Relaxed point defects in BaSr2Sc2CuLiTe2O5 (I-4m2)

Each is one defect in a periodic cell, named by the atoms that it adds and removes. Nearby atoms may have rearranged, and its site needn't be the most stable one. Unless it was free, the lattice is the bulk crystal's, which may come from another functional.

Ba in place of one O atom (Ba10Cu9Li9O44Sc18Sr18Te18, charge +2), loosely relaxed in r2SCAN:
126
Lattice="12.5737 0 0 0 12.5737 0 6.2868 6.2868 14.1469" pbc="T T T"
O 12.574 8.382 0.024
O 12.576 4.428 0.106
O 12.574 12.348 0.104
Ba 12.567 2.1 1.155
Sc 4.199 4.203 1.983
Sc 8.377 4.202 1.981
Sc 4.185 8.383 1.972
Sc 8.389 8.383 1.972
Sc 12.574 8.383 2.029
Sc 4.199 12.561 1.982
Sc 8.376 12.561 1.98
O 4.239 2.096 2.18
O 8.337 2.095 2.181
O 2.029 4.064 2.228
O 10.547 4.06 2.224
O 6.287 4.212 2.232
O 6.287 8.381 2.23
O 6.287 12.553 2.233
O 2.03 12.7 2.23
O 10.546 12.698 2.227
Sc 12.576 4.531 2.275
O 4.162 6.276 2.261
O 8.413 6.276 2.26
O 2.113 8.381 2.272
O 10.461 8.383 2.271
O 4.163 10.49 2.262
O 8.413 10.489 2.261
Sc 12.577 12.238 2.271
O 12.575 6.429 2.546
O 12.575 10.339 2.54
Sr 6.287 2.097 3.715
Sr 6.287 6.295 3.725
Sr 6.287 10.471 3.725
Sr 2.191 2.097 3.899
Sr 10.395 2.093 3.894
Sr 2.174 6.373 3.86
Sr 10.4 6.371 3.857
Sr 2.174 10.394 3.856
Sr 10.4 10.398 3.856
Te 4.217 4.207 5.432
Te 8.354 4.207 5.433
Te 12.575 4.226 5.424
Te 12.578 12.538 5.42
Te 4.217 12.56 5.433
Te 8.352 12.558 5.433
Te 4.237 8.387 5.48
Te 8.341 8.385 5.478
Te 12.573 8.384 5.545
Cu 12.573 14.67 7.023
Li 6.285 4.196 7.083
Li 10.475 4.214 7.06
Li 14.672 4.213 7.061
Cu 4.201 6.285 7.099
Cu 8.372 6.285 7.096
Cu 12.574 6.27 7.117
Li 6.288 8.384 7.127
Li 10.452 8.383 7.125
Li 14.696 8.382 7.123
Cu 4.201 10.484 7.1
Cu 8.371 10.484 7.1
Cu 12.574 10.498 7.118
Li 14.672 12.549 7.061
Li 6.284 12.572 7.084
Li 10.477 12.552 7.057
Cu 4.208 14.67 7.051
Cu 8.363 14.67 7.051
Te 6.288 6.28 8.721
Te 10.453 6.274 8.733
Te 14.692 6.275 8.733
Te 6.286 10.488 8.723
Te 10.453 10.493 8.734
Te 14.692 10.487 8.736
Te 6.288 14.671 8.697
Te 10.459 14.668 8.658
Te 14.685 14.666 8.66
Sr 12.571 8.382 10.341
Sr 12.573 12.629 10.314
Sr 12.573 16.71 10.312
Sr 8.344 8.385 10.377
Sr 16.805 8.385 10.374
Sr 8.347 12.579 10.389
Sr 16.798 12.58 10.388
Sr 8.348 16.76 10.388
Sr 16.799 16.759 10.388
O 12.572 6.224 11.776
O 12.571 10.542 11.776
O 12.573 14.67 11.845
O 8.4 6.3 11.923
O 16.745 6.302 11.92
O 6.284 8.381 11.913
O 10.548 8.382 11.885
O 14.585 8.383 11.883
O 8.399 10.464 11.922
O 16.747 10.464 11.923
O 6.284 12.568 11.901
O 10.466 12.595 11.855
O 14.678 12.596 11.855
O 8.376 14.67 11.887
O 16.77 14.67 11.887
O 10.466 16.743 11.855
O 14.677 16.743 11.854
O 6.285 16.77 11.903
Sc 10.526 6.209 12.044
Sc 14.616 6.208 12.042
Sc 10.526 10.556 12.045
Sc 14.616 10.557 12.044
Sc 10.479 14.669 12.112
Sc 14.668 14.67 12.112
Sc 6.285 6.291 12.241
Sc 6.286 10.475 12.243
Sc 6.286 14.669 12.16
Ba 16.2 8.381 13.841
Ba 8.933 8.38 13.859
Ba 12.577 8.382 14.13
O 10.545 10.511 14.099
O 14.602 10.516 14.097
Ba 8.411 12.584 14.095
Ba 12.573 12.594 14.121
Ba 16.736 12.585 14.097
O 10.487 14.67 14.122
O 14.661 14.67 14.122
Ba 12.573 16.745 14.121
Ba 8.412 16.757 14.095
Ba 16.736 16.754 14.093
O 10.546 18.826 14.099
O 14.603 18.821 14.097

Ba in place of one O atom (Ba10Cu9Li9O44Sc18Sr18Te18, charge +4), loosely relaxed in r2SCAN:
126
Lattice="12.5737 0 0 0 12.5737 0 6.2868 6.2868 14.1469" pbc="T T T"
Ba 2.2 2.224 0.006
Ba 10.162 2.674 0.007
O 4.188 4.162 0
O 12.561 4.228 0.007
O 8.263 4.356 0.003
Ba 2.073 6.287 0.009
Ba 6.214 6.287 0.002
Ba 10.521 6.286 0.007
O 8.265 8.22 0.003
O 12.561 8.345 0.007
O 4.188 8.412 0.001
Ba 10.166 9.903 0.006
Ba 2.198 10.348 0.004
Ba 6.23 10.462 -0.001
Sc 4.192 4.211 2.017
Sc 12.584 4.19 2.011
Sc 4.192 8.363 2.018
Sc 12.584 8.383 2.01
Sc 4.191 12.573 1.985
Sc 8.46 12.573 1.957
O 12.565 1.99 2.129
Sc 8.284 4.272 2.065
Sc 8.284 8.303 2.065
O 12.564 10.585 2.127
O 6.333 12.574 2.072
O 8.386 2.122 2.189
O 2.089 4.165 2.237
O 10.452 4.222 2.205
O 2.089 8.408 2.238
O 10.453 8.35 2.205
O 8.389 10.453 2.191
O 4.202 2.094 2.252
O 6.253 4.205 2.293
O 4.166 6.287 2.263
O 12.588 6.287 2.257
O 6.254 8.37 2.294
O 4.201 10.481 2.254
O 2.085 12.574 2.335
O 8.333 6.288 2.397
O 10.559 12.575 2.362
Sc 12.677 12.573 2.724
Sr 6.297 2.075 3.72
Sr 10.405 2.156 3.747
Sr 10.407 10.417 3.746
Sr 6.298 10.501 3.721
Sr 2.205 2.167 3.8
Sr 2.09 6.287 3.758
Sr 6.232 6.288 3.831
Sr 10.482 6.287 3.762
Sr 2.204 10.408 3.8
Te 8.374 4.184 5.436
Te 12.581 4.173 5.396
Te 8.374 8.392 5.438
Te 12.584 8.401 5.396
Te 4.228 12.575 5.444
Te 8.373 12.576 5.412
Te 4.197 4.192 5.466
Te 4.198 8.385 5.466
Te 12.604 12.571 5.524
Li 10.494 4.188 7.048
Cu 8.461 6.287 7.027
Cu 12.591 6.286 7.032
Li 10.495 8.386 7.047
Li 6.295 4.119 7.055
Li 14.656 4.196 7.077
Cu 4.126 6.289 7.062
Li 14.658 8.378 7.08
Li 6.295 8.457 7.054
Cu 12.586 10.405 7.108
Cu 4.201 10.481 7.097
Cu 8.377 10.482 7.071
Li 6.305 12.574 7.105
Li 10.419 12.574 7.061
Li 14.751 12.573 7.107
Cu 4.201 14.668 7.098
Cu 8.378 14.669 7.071
Cu 12.584 14.74 7.104
Te 6.315 6.289 8.61
Te 10.522 6.289 8.684
Te 14.66 6.285 8.723
Te 10.485 10.487 8.679
Te 14.665 10.477 8.714
Te 10.484 14.659 8.681
Te 14.663 14.671 8.712
Te 6.289 10.465 8.758
Te 6.29 14.682 8.757
Sr 8.51 8.452 10.327
Sr 12.524 12.573 10.323
Sr 8.512 16.695 10.328
Sr 12.586 8.365 10.423
Sr 16.688 8.441 10.399
Sr 8.373 12.573 10.401
Sr 16.774 12.574 10.397
Sr 16.686 16.706 10.398
Sr 12.585 16.781 10.422
Sc 6.409 6.286 11.412
O 8.4 6.287 11.714
O 16.834 6.284 11.741
O 12.542 10.496 11.836
O 14.629 12.574 11.783
O 12.542 14.652 11.836
O 10.49 8.384 11.905
O 8.372 10.444 11.888
O 16.747 10.499 11.93
O 6.3 12.573 11.934
O 10.446 12.573 11.905
O 16.747 14.649 11.931
O 8.372 14.703 11.889
O 10.491 16.763 11.906
O 12.621 6.286 12.035
O 14.671 8.41 11.973
O 14.669 16.737 11.973
Sc 10.485 6.287 12.144
O 6.28 8.24 12.104
Sc 10.478 10.498 12.131
Sc 14.573 10.557 12.089
Sc 10.478 14.649 12.131
Sc 14.572 14.591 12.09
O 6.282 16.906 12.102
Sc 14.746 6.287 12.181
Sc 6.298 10.474 12.154
Sc 6.298 14.673 12.153
O 10.347 6.287 14.138
O 15.217 6.287 14.141
Ba 18.006 6.287 14.124
Ba 12.516 8.398 14.145

Ba in place of one O atom (Ba10Cu9Li9O44Sc18Sr18Te18, charge -2), loosely relaxed in r2SCAN:
126
Lattice="12.5737 0 0 0 12.5737 0 6.2868 6.2868 14.1469" pbc="T T T"
O 4.226 0.026 0.001
Ba 6.31 2.058 0.003
O 4.192 4.219 0.003
O 8.339 4.345 0.005
Ba 6.198 6.229 0.012
Ba 10.538 6.164 0.007
Ba 2.09 6.317 0.009
O 8.027 8.073 0.011
O 4.268 8.305 0.007
O 12.558 8.316 0.01
Ba 10.015 9.54 0.025
Ba 2.059 10.502 0.007
Ba 6.256 10.49 -0.001
O 8.115 12.528 0.012
Sc 4.19 4.187 2.002
Sc 8.338 4.216 2.03
Sc 12.636 4.197 2.032
Sc 4.189 8.375 2.008
Sc 12.581 8.401 2.039
Sc 8.398 12.545 1.989
Sc 4.219 12.582 2.015
Sc 8.256 8.271 2.094
O 8.359 2.122 2.21
O 10.487 4.219 2.191
O 2.113 8.37 2.239
O 8.339 10.41 2.245
O 4.208 10.476 2.248
Sc 12.706 12.659 2.178
O 4.223 2.109 2.284
O 2.129 4.215 2.291
O 6.273 4.2 2.279
O 4.188 6.279 2.302
O 12.615 6.284 2.306
O 10.479 8.289 2.316
O 6.286 12.57 2.329
O 12.662 2.181 2.445
O 8.352 6.243 2.435
O 6.23 8.351 2.392
O 12.637 10.47 2.381
O 2.184 12.609 2.379
O 10.463 12.669 2.429
Sr 6.306 2.086 3.735
Sr 10.487 2.127 3.734
Sr 10.478 10.486 3.659
Sr 2.162 2.134 3.808
Sr 2.114 6.3 3.756
Sr 6.24 6.263 3.815
Sr 10.502 6.275 3.762
Sr 2.128 10.48 3.755
Sr 6.286 10.488 3.754
Te 8.392 4.179 5.438
Te 8.398 8.399 5.436
Te 12.592 8.4 5.434
Te 8.398 12.587 5.434
Te 4.205 4.192 5.472
Te 12.592 4.204 5.455
Te 4.188 8.404 5.464
Te 4.214 12.588 5.475
Te 12.597 12.588 5.468
Li 10.504 8.393 7.048
Li 6.309 4.192 7.085
Li 10.491 4.201 7.063
Li 14.678 4.206 7.095
Cu 4.202 6.302 7.087
Cu 8.403 6.3 7.051
Cu 12.608 6.302 7.066
Li 6.307 8.412 7.068
Li 14.663 8.387 7.083
Cu 4.204 10.498 7.091
Cu 8.4 10.501 7.05
Cu 12.597 10.497 7.058
Li 6.32 12.619 7.077
Li 10.488 12.597 7.055
Li 14.68 12.591 7.092
Cu 4.21 14.675 7.11
Cu 8.381 14.675 7.08
Cu 12.595 14.673 7.089
Te 6.321 6.307 8.667
Te 10.51 6.296 8.676
Te 14.683 6.297 8.708
Te 6.312 10.521 8.687
Te 10.501 10.495 8.677
Te 14.677 10.486 8.712
Te 6.302 14.698 8.734
Te 10.478 14.69 8.697
Te 14.682 14.687 8.722
Sr 8.486 8.451 10.312
Sr 12.534 12.566 10.349
Sr 12.601 8.382 10.417
Sr 16.765 8.453 10.354
Sr 8.406 12.608 10.403
Sr 16.788 12.581 10.397
Sr 8.427 16.774 10.409
Sr 12.583 16.786 10.407
Sr 16.766 16.768 10.5
O 16.773 6.403 11.61
O 8.496 6.353 11.732
O 6.378 8.492 11.656
O 12.588 6.302 11.815
Sc 6.432 6.437 11.834
O 8.423 10.514 11.83
O 14.645 12.544 11.752
O 16.766 14.593 11.843
O 12.52 14.656 11.755
O 10.521 8.41 11.881
O 12.565 10.499 11.853
O 16.78 10.523 11.935
O 6.33 12.588 11.87
O 10.477 12.578 11.875
O 8.397 14.683 11.898
O 14.634 16.707 11.935
O 6.351 16.812 11.862
O 10.497 16.773 11.924
O 14.664 8.422 11.957
Sc 10.516 6.308 12.131
Sc 6.357 10.508 12.104
Sc 14.624 10.515 12.121
Sc 14.548 14.57 12.08
Sc 6.295 14.706 12.136
Sc 14.711 6.278 12.161
Sc 10.484 10.487 12.152
Sc 10.48 14.67 12.155
Ba 8.373 8.363 14.138
Ba 16.656 8.789 14.103
O 6.371 10.496 14.139
Ba 17.387 18.456 14.065

Ba in place of one O atom (Ba10Cu9Li9O44Sc18Sr18Te18, charge -4), loosely relaxed in r2SCAN:
126
Lattice="12.5737 0 0 0 12.5737 0 6.2868 6.2868 14.1469" pbc="T T T"
O 4.234 0.002 0.002
Ba 2.023 2.045 0
Ba 10.186 2.788 0.003
O 0.057 4.232 0
O 4.23 4.27 0.002
O 8.226 4.48 0.003
Ba 2.091 6.29 0.004
O 8.217 8.081 0.004
O 0.052 8.344 0.002
O 4.233 8.301 0.002
Ba 2.016 10.521 0
Sc 4.191 4.186 1.995
Sc 12.618 4.187 2.039
Sc 8.307 4.267 2.049
Sc 4.193 8.386 1.995
Sc 12.614 8.391 2.04
Sc 4.212 12.573 2.008
Sc 8.464 12.572 1.992
Sc 8.307 8.304 2.053
O 8.377 2.165 2.22
O 8.377 10.405 2.222
Sc 12.618 12.574 2.196
O 4.213 2.105 2.274
O 2.131 4.216 2.277
O 6.259 4.212 2.324
O 10.496 4.283 2.255
O 4.197 6.286 2.312
O 12.634 6.289 2.317
O 10.493 8.291 2.26
O 2.132 8.359 2.273
O 6.258 8.36 2.33
O 4.215 10.468 2.274
O 2.158 12.571 2.284
O 6.266 12.572 2.32
O 12.662 2.171 2.479
O 8.352 6.284 2.473
O 12.664 10.407 2.489
O 10.497 12.579 2.655
Sr 6.317 2.07 3.711
Sr 10.494 2.136 3.732
Sr 10.493 10.439 3.729
Sr 6.316 10.502 3.713
Sr 2.142 2.093 3.769
Sr 2.124 6.289 3.756
Sr 6.242 6.287 3.81
Sr 10.51 6.287 3.763
Sr 2.146 10.482 3.769
Te 8.396 4.172 5.435
Te 8.399 8.397 5.437
Te 4.199 4.168 5.45
Te 12.597 4.197 5.462
Te 4.198 8.407 5.452
Te 12.598 8.381 5.458
Te 4.216 12.578 5.462
Te 8.395 12.574 5.45
Te 12.618 12.575 5.493
Cu 4.213 6.287 7.041
Cu 8.387 6.284 7.036
Li 6.305 4.182 7.066
Li 10.493 4.196 7.062
Li 14.684 4.205 7.083
Cu 12.624 6.291 7.07
Li 6.305 8.391 7.063
Li 10.497 8.376 7.061
Li 14.681 8.374 7.082
Cu 4.207 10.492 7.09
Cu 8.402 10.487 7.065
Cu 12.597 10.492 7.083
Li 6.319 12.58 7.069
Li 10.497 12.576 7.071
Li 14.689 12.575 7.103
Cu 4.209 14.661 7.096
Cu 8.395 14.658 7.071
Cu 12.595 14.655 7.09
Te 6.321 6.289 8.638
Te 10.499 6.286 8.682
Te 14.69 6.291 8.695
Te 6.311 10.491 8.691
Te 10.491 10.462 8.694
Te 14.686 10.471 8.715
Te 6.308 14.661 8.701
Te 10.488 14.687 8.702
Te 14.686 14.683 8.716
Sr 12.536 12.573 10.345
Sr 8.434 8.384 10.377
Sr 12.602 8.355 10.432
Sr 16.786 8.429 10.405
Sr 8.417 12.575 10.397
Sr 16.796 12.575 10.39
Sr 16.788 16.724 10.413
Sr 8.428 16.77 10.381
Sr 12.604 16.795 10.43
O 16.794 6.291 11.457
O 6.379 8.457 11.685
O 14.643 12.573 11.715
O 6.384 16.697 11.7
O 8.45 6.296 11.836
O 12.55 6.291 11.82
O 12.548 10.495 11.808
O 12.546 14.652 11.802
Sc 6.342 6.299 11.946
O 10.501 8.394 11.891
O 14.666 8.451 11.934
O 8.421 10.507 11.852
O 16.78 10.564 11.878
O 6.346 12.572 11.851
O 10.488 12.573 11.861
O 8.421 14.642 11.859
O 16.781 14.584 11.874
O 14.662 16.696 11.931
O 10.5 16.757 11.893
Sc 10.499 6.287 12.14
Sc 14.761 6.285 12.144
Sc 6.336 10.474 12.111
Sc 14.601 10.548 12.096
Sc 14.596 14.596 12.096
Sc 6.332 14.678 12.109
Sc 10.481 10.474 12.154
Sc 10.481 14.675 12.153
Ba 12.58 8.307 14.142
Ba 12.498 12.571 14.145
Ba 16.828 12.57 14.142
Ba 16.452 16.057 14.143
Ba 12.575 16.839 14.144
Ba 17.066 18.824 14.134
O 14.264 18.856 14.145

Ba in place of one O atom (Ba10Cu9Li9O44Sc18Sr18Te18, charge +3, atomic moments summing to 0.5 μB), loosely relaxed in r2SCAN:
126
Lattice="12.5737 0 0 0 12.5737 0 6.2868 6.2868 14.1469" pbc="T T T"
O 12.573 8.382 0.025
O 12.574 4.448 0.12
O 12.573 12.323 0.121
Ba 12.575 2.099 1.074
Sc 4.203 4.205 1.978
Sc 8.373 4.204 1.977
Sc 4.188 8.383 1.97
Sc 8.387 8.383 1.97
Sc 12.574 8.383 2.022
Sc 4.203 12.561 1.977
Sc 8.372 12.561 1.976
O 4.235 2.097 2.187
O 8.34 2.096 2.185
O 2 4.035 2.226
O 10.577 4.028 2.225
O 6.288 4.211 2.221
Sc 12.575 4.587 2.244
O 6.287 8.382 2.224
Sc 12.575 12.181 2.242
O 6.287 12.555 2.222
O 2.001 12.73 2.227
O 10.575 12.731 2.228
O 4.153 6.272 2.257
O 8.423 6.271 2.255
O 2.112 8.382 2.267
O 10.462 8.383 2.267
O 4.154 10.494 2.256
O 8.422 10.494 2.254
O 12.574 6.441 2.57
O 12.575 10.327 2.567
Sr 6.288 2.096 3.717
Sr 6.288 6.297 3.719
Sr 6.287 10.47 3.718
Sr 2.233 2.097 3.909
Sr 10.336 2.095 3.914
Sr 2.189 6.384 3.873
Sr 10.385 6.383 3.872
Sr 2.189 10.383 3.871
Sr 10.385 10.386 3.87
Te 4.226 4.213 5.435
Te 8.348 4.214 5.435
Te 12.576 4.211 5.407
Te 4.223 12.552 5.434
Te 8.345 12.552 5.435
Te 12.576 12.554 5.403
Te 4.242 8.386 5.482
Te 8.332 8.383 5.481
Te 12.573 8.382 5.539
Cu 4.211 14.669 7.046
Cu 8.363 14.67 7.046
Cu 12.573 14.669 7.036
Li 6.287 4.208 7.098
Li 10.47 4.207 7.054
Li 14.679 4.207 7.056
Cu 4.206 6.29 7.11
Cu 8.366 6.29 7.11
Cu 12.574 6.281 7.116
Li 6.286 8.383 7.135
Li 10.448 8.383 7.121
Li 14.699 8.382 7.121
Cu 4.205 10.477 7.111
Cu 8.365 10.477 7.111
Cu 12.574 10.485 7.112
Li 6.285 12.559 7.098
Li 10.47 12.559 7.051
Li 14.677 12.557 7.054
Te 10.455 6.271 8.725
Te 14.69 6.271 8.727
Te 10.456 10.496 8.723
Te 14.687 10.493 8.725
Te 6.289 14.671 8.694
Te 10.46 14.669 8.658
Te 14.686 14.667 8.659
Te 6.286 6.296 8.753
Te 6.283 10.469 8.752
Sr 12.57 8.383 10.329
Sr 12.573 12.629 10.309
Sr 12.573 16.71 10.309
Sr 8.363 8.383 10.389
Sr 16.785 8.384 10.39
Sr 8.35 12.584 10.382
Sr 16.796 12.584 10.383
Sr 8.349 16.755 10.383
Sr 16.797 16.754 10.383
O 12.572 6.227 11.77
O 12.572 10.54 11.772
O 12.573 14.67 11.841
O 8.396 6.302 11.913
O 16.749 6.303 11.912
O 10.549 8.382 11.864
O 14.59 8.382 11.863
O 8.396 10.464 11.912
O 16.749 10.464 11.913
O 6.285 12.575 11.904
O 10.467 12.595 11.857
O 14.677 12.596 11.858
O 8.379 14.67 11.895
O 16.767 14.67 11.895
O 10.467 16.743 11.857
O 14.677 16.743 11.858
O 6.285 16.764 11.907
Sc 10.531 6.206 12.035
Sc 14.614 6.205 12.034
Sc 10.531 10.56 12.035
Sc 14.614 10.561 12.035
Sc 10.486 14.67 12.103
Sc 14.661 14.67 12.103
O 6.286 8.383 12.198
Sc 6.286 10.505 12.25
Sc 6.286 14.67 12.16
Sc 6.286 6.262 12.25
Ba 8.976 8.383 13.842
Ba 16.165 8.382 13.833
Ba 12.573 8.383 14.119
O 10.547 10.511 14.095
O 14.6 10.512 14.094
Ba 8.441 12.604 14.075
Ba 12.574 12.596 14.113
Ba 16.707 12.604 14.075
O 10.486 14.67 14.118
O 14.662 14.669 14.118
Ba 8.44 16.735 14.074
Ba 12.573 16.744 14.113
Ba 16.707 16.735 14.074
O 10.548 18.828 14.094
O 14.6 18.827 14.093

Ba in place of one O atom (Ba10Cu9Li9O44Sc18Sr18Te18, charge -1, atomic moments summing to 0.6 μB), loosely relaxed in r2SCAN:
126
Lattice="12.5737 0 0 0 12.5737 0 6.2868 6.2868 14.1469" pbc="T T T"
O 8.477 0.12 0
Ba 2.116 2.115 0
Ba 6.32 2.061 -0.001
Ba 10.412 2.325 -0.001
O 0.043 4.202 0.003
O 4.189 4.185 0
O 8.327 4.259 0.002
Ba 10.546 6.114 -0.001
Ba 6.168 6.179 0
Ba 2.07 6.329 0.001
O 12.523 8.303 -0.001
O 4.278 8.38 -0.001
Ba 2.167 10.479 0.001
Ba 6.23 10.492 0.001
Ba 11.443 11.713 0
Sc 4.19 4.192 2.001
Sc 8.344 4.207 2.024
Sc 12.622 4.218 2.038
Sc 4.188 8.38 2.01
Sc 12.557 8.425 2.006
Sc 4.217 12.607 2.013
Sc 8.453 12.561 1.988
Sc 8.208 8.263 2.089
O 10.482 4.223 2.182
O 2.102 8.391 2.218
O 8.325 10.435 2.223
O 4.205 10.496 2.235
O 6.317 12.592 2.212
O 4.229 2.119 2.29
O 8.385 2.123 2.268
O 2.124 4.223 2.278
O 6.274 4.197 2.276
O 4.185 6.289 2.273
O 12.6 6.302 2.288
O 10.459 8.304 2.313
O 12.665 10.53 2.31
Sc 12.732 12.74 2.318
O 8.339 6.245 2.4
O 6.209 8.372 2.44
O 2.198 12.648 2.435
O 10.519 12.678 2.384
O 12.642 2.214 2.491
Sr 10.481 10.475 3.626
Sr 6.314 2.095 3.733
Sr 2.102 6.319 3.742
Sr 6.287 10.511 3.747
Sr 2.184 2.178 3.843
Sr 10.469 2.152 3.774
Sr 6.234 6.261 3.818
Sr 10.489 6.296 3.754
Sr 2.139 10.482 3.758
Te 8.385 4.2 5.447
Te 8.388 8.402 5.437
Te 12.588 8.412 5.427
Te 8.399 12.583 5.417
Te 4.205 4.209 5.475
Te 12.591 4.229 5.461
Te 4.181 8.407 5.459
Te 4.226 12.596 5.465
Te 12.597 12.588 5.473
Li 10.499 8.399 7.041
Cu 8.387 10.501 7.049
Li 10.476 12.59 7.049
Li 6.303 4.196 7.092
Li 10.489 4.212 7.068
Li 14.679 4.216 7.101
Cu 4.197 6.312 7.087
Cu 8.398 6.31 7.063
Cu 12.605 6.316 7.072
Li 6.294 8.415 7.066
Li 14.661 8.386 7.083
Cu 4.202 10.501 7.081
Cu 12.595 10.492 7.07
Li 6.324 12.614 7.075
Li 14.694 12.59 7.086
Cu 4.203 14.684 7.109
Cu 8.378 14.676 7.065
Cu 12.591 14.692 7.08
Te 6.306 6.31 8.673
Te 10.513 6.308 8.682
Te 14.689 6.298 8.724
Te 6.3 10.519 8.69
Te 10.489 10.494 8.674
Te 14.681 10.484 8.707
Te 6.299 14.694 8.726
Te 10.469 14.683 8.683
Te 14.672 14.687 8.714
Sr 8.469 8.467 10.305
Sr 12.524 12.543 10.329
Sr 12.602 8.38 10.414
Sr 16.76 8.438 10.379
Sr 8.389 12.604 10.408
Sr 16.776 12.58 10.395
Sr 8.429 16.764 10.384
Sr 12.572 16.799 10.396
Sr 16.767 16.764 10.515
O 8.49 6.361 11.672
O 16.805 6.38 11.743
O 6.355 8.492 11.704
O 12.495 14.658 11.68
Sc 6.451 6.446 11.826
O 8.411 10.512 11.849
O 14.627 12.531 11.773
O 16.746 14.598 11.815
O 12.603 6.305 11.913
O 10.513 8.406 11.874
O 14.673 8.407 11.901
O 12.562 10.482 11.852
O 6.311 12.589 11.882
O 10.473 12.574 11.895
O 8.391 14.676 11.907
O 14.604 16.723 11.935
O 6.39 16.819 11.854
O 10.489 16.781 11.927
O 16.77 10.51 11.951
Sc 10.504 6.32 12.128
Sc 6.336 10.505 12.116
Sc 10.477 10.478 12.146
Sc 14.632 10.492 12.126
Sc 14.494 14.549 12.054
Sc 6.272 14.712 12.138
Sc 10.477 14.665 12.135
Sc 14.74 6.271 12.16
O 10.442 6.319 14.144
O 14.125 14.37 14.144
Ba 16.143 15.755 14.142

Ba in place of one O atom (Ba10Cu9Li9O44Sc18Sr18Te18, charge -3, atomic moments summing to 0.8 μB), loosely relaxed in r2SCAN:
126
Lattice="12.5737 0 0 0 12.5737 0 6.2868 6.2868 14.1469" pbc="T T T"
Ba 2.027 2.054 0.003
Ba 10.191 2.786 0.002
O 0.057 4.229 0.001
O 4.223 4.252 0
O 8.233 4.471 0.002
Ba 2.092 6.289 0.003
Ba 6.214 6.285 -0.001
O 8.223 8.09 0.002
O 0.052 8.346 0.002
O 4.226 8.319 0.001
Ba 2.022 10.513 0.002
Ba 6.285 10.524 -0.001
Sc 4.193 4.19 1.998
Sc 12.619 4.187 2.041
Sc 4.194 8.383 1.999
Sc 12.615 8.391 2.041
Sc 4.212 12.573 2.007
Sc 8.434 12.573 1.992
Sc 8.309 4.267 2.051
Sc 8.308 8.305 2.055
Sc 12.633 12.572 2.149
O 8.373 2.162 2.208
O 10.496 4.277 2.25
O 8.371 10.41 2.209
O 4.213 2.104 2.267
O 2.132 4.212 2.272
O 6.261 4.212 2.318
O 4.198 6.286 2.303
O 12.635 6.289 2.31
O 10.494 8.297 2.255
O 2.132 8.363 2.267
O 6.259 8.36 2.323
O 4.215 10.471 2.265
O 2.157 12.573 2.312
O 6.274 12.573 2.336
O 12.663 2.166 2.462
O 8.354 6.285 2.465
O 12.666 10.412 2.473
O 10.488 12.579 2.625
Sr 6.311 2.079 3.721
Sr 10.495 2.127 3.727
Sr 10.493 10.449 3.724
Sr 6.311 10.495 3.722
Sr 2.14 2.098 3.774
Sr 2.126 6.289 3.752
Sr 6.245 6.287 3.807
Sr 10.512 6.287 3.761
Sr 2.144 10.476 3.776
Te 8.398 4.175 5.432
Te 8.399 8.397 5.433
Te 8.391 12.575 5.445
Te 4.204 4.177 5.459
Te 12.6 4.2 5.457
Te 4.202 8.398 5.458
Te 12.601 8.379 5.456
Te 4.214 12.575 5.462
Te 12.614 12.575 5.494
Cu 8.393 6.286 7.043
Li 6.313 4.179 7.073
Li 10.495 4.196 7.059
Li 14.684 4.201 7.088
Cu 4.207 6.29 7.084
Cu 12.614 6.291 7.08
Li 6.311 8.393 7.071
Li 10.497 8.377 7.058
Li 14.683 8.376 7.087
Cu 4.21 10.489 7.091
Cu 8.394 10.486 7.059
Cu 12.601 10.483 7.078
Li 6.316 12.578 7.07
Li 10.488 12.576 7.057
Li 14.695 12.575 7.1
Cu 4.21 14.661 7.093
Cu 8.39 14.663 7.064
Cu 12.601 14.668 7.079
Te 6.326 6.288 8.651
Te 10.496 6.286 8.682
Te 14.684 6.29 8.701
Te 6.31 10.489 8.694
Te 10.488 10.468 8.688
Te 14.688 10.47 8.715
Te 6.308 14.661 8.701
Te 10.488 14.681 8.692
Te 14.687 14.681 8.715
Sr 12.537 12.572 10.346
Sr 8.431 8.39 10.372
Sr 12.597 8.367 10.418
Sr 16.787 8.417 10.415
Sr 8.414 12.575 10.399
Sr 16.799 12.574 10.391
Sr 16.789 16.733 10.421
Sr 8.428 16.761 10.378
Sr 12.597 16.782 10.419
O 16.78 6.29 11.495
O 6.383 8.451 11.705
O 14.646 12.572 11.719
O 6.385 16.7 11.715
O 8.449 6.293 11.807
O 12.562 6.29 11.788
O 12.55 10.497 11.811
O 12.547 14.649 11.805
O 10.502 8.392 11.895
O 14.658 8.446 11.948
O 8.422 10.501 11.856
O 16.781 10.556 11.882
O 6.346 12.572 11.859
O 10.487 12.573 11.866
O 8.422 14.647 11.862
O 16.782 14.59 11.877
O 14.655 16.7 11.944
O 10.501 16.758 11.898
Sc 6.355 6.297 11.992
Sc 10.5 6.288 12.135
Sc 14.721 6.285 12.146
Sc 6.336 10.473 12.11
Sc 10.482 10.478 12.15
Sc 14.602 10.548 12.094
Sc 14.597 14.595 12.093
Sc 6.333 14.678 12.109
Sc 10.483 14.67 12.15
O 10.526 6.29 14.145
Ba 12.576 8.333 14.144
Ba 16.836 12.57 14.143
Ba 16.459 16.055 14.144
Ba 17.073 18.847 14.135
O 14.275 18.855 14.142
